Relaxed surfaces of IrRuTeS2Sb (P21)

Miller indices refer to the conventional cell with roughly a = 6.0 Å, b = 6.0 Å, c = 6.0 Å, beta = 89.7°. A slab's termination, or an adsorbate's site, needn't be the most stable one. Unless it was free, the lattice is the bulk crystal's, which may come from another functional.

A (001) slab (4 Ir, 4 Ru, 8 S, 4 Sb and 4 Te atoms), relaxed in r2SCAN+rVV10:
24
Lattice="6.0403 0 0 0 6.0445 0 0 0 24.9649" pbc="T T F"
Te 2.208 2.22 7.172
S 0.678 5.27 7.321
Ir 5.962 3.149 7.986
Ru 2.827 5.995 8.192
Sb 5.257 0.743 8.642
S 3.725 3.76 8.619
S 2.349 0.74 10.22
Sb 0.823 3.778 10.264
Ru 3.159 2.921 10.87
Ir 0.132 0.096 11.025
S 5.407 2.326 11.662
Te 3.816 5.292 11.715
Te 2.41 2.27 13.25
S 0.819 5.348 13.303
Ir 0.054 3.118 13.94
Ru 3.067 5.944 14.095
Sb 5.403 0.756 14.701
S 3.876 3.762 14.745
S 2.5 0.738 16.346
Sb 0.969 3.766 16.323
Ru 3.399 2.973 16.773
Ir 0.264 0.126 16.979
S 5.548 2.248 17.644
Te 4.017 5.242 17.792

A (100) slab (4 Ir, 4 Ru, 8 S, 4 Sb and 4 Te atoms), relaxed in r2SCAN+rVV10 with the first 12 atoms held:
24
Lattice="6.0445 0 0 0 6.0457 0 0 0 24.9644" pbc="T T F"
Te 2.275 0.901 10.264
S 0.72 3.941 10.272
Ru 5.963 1.734 10.906
Ru 2.94 4.59 11.073
S 3.742 2.383 11.707
Te 5.297 5.423 11.715
Sb 0.738 2.429 13.25
S 2.325 5.41 13.31
Ir 3.103 1.624 13.926
Ir 0.081 4.792 14.092
S 5.347 1.007 14.709
Sb 3.76 3.987 14.769
Sb 0.854 2.466 7.15
S 2.363 5.432 7.327
Ir 3.109 1.511 8.012
Ir 0.233 4.719 8.241
S 5.406 0.93 8.556
Sb 3.824 3.918 8.688
Te 2.24 0.961 16.338
S 0.685 4.011 16.325
Ru 5.866 1.777 16.794
Ru 2.92 4.62 17.02
S 3.727 2.517 17.592
Te 5.232 5.529 17.801

A (010) slab (4 Ir, 4 Ru, 8 S, 4 Sb and 4 Te atoms), relaxed in r2SCAN+rVV10 with the first 12 atoms held:
24
Lattice="6.0403 0 0 -0.0928 6.045 0 0 0 24.9718" pbc="T T F"
Te 3.734 0.773 10.232
S 0.619 5.234 10.282
Ru 2.868 4.449 10.898
Ir 0.061 1.44 11.06
S 2.269 2.232 11.699
Sb 5.222 3.79 11.717
S 5.328 0.81 13.304
Te 2.214 5.272 13.255
Ru 3.079 1.596 13.92
Ir 5.887 4.605 14.083
Sb 0.725 2.255 14.74
S 3.679 3.813 14.721
Te 2.164 5.383 7.179
S 5.29 0.85 7.31
Ru 3.168 1.623 7.986
Ir 5.91 4.745 8.19
S 3.712 3.865 8.649
Sb 0.749 2.307 8.668
Te 3.714 0.721 16.328
S 0.596 5.197 16.394
Ru 2.877 4.338 16.744
Ir 0.054 1.44 17.004
S 2.146 2.239 17.586
Sb 5.133 3.728 17.843
